Relaxed crystal structures

Ca2GeVO6 (P21/c), relaxed in r2SCAN+U:
{"group": "P2_1/n", "cell": {"a": 5.292, "b": 5.307, "c": 7.537, "beta": 89.9}, "sites": [["Ca", "4e", 0.9934, 0.0337, 0.2488], ["Ge", "2c", 0, 0.5, 0], ["V", "2b", 0.5, 0, 0], ["O", "4e", 0.0697, 0.486, 0.2437], ["O", "4e", 0.7106, 0.28, 0.0332], ["O", "4e", 0.7081, 0.2783, 0.4611]]}

Ge2VO6 (P42/mnm), relaxed in r2SCAN+U:
{"group": "P4_2/mnm", "cell": {"a": 4.418, "c": 8.743}, "sites": [["V", "2a", 0, 0, 0], ["Ge", "4e", 0, 0, 0.3328], ["O", "4f", 0.3066, 0.3066, 0], ["O", "8j", 0.3035, 0.3035, 0.3305]]}
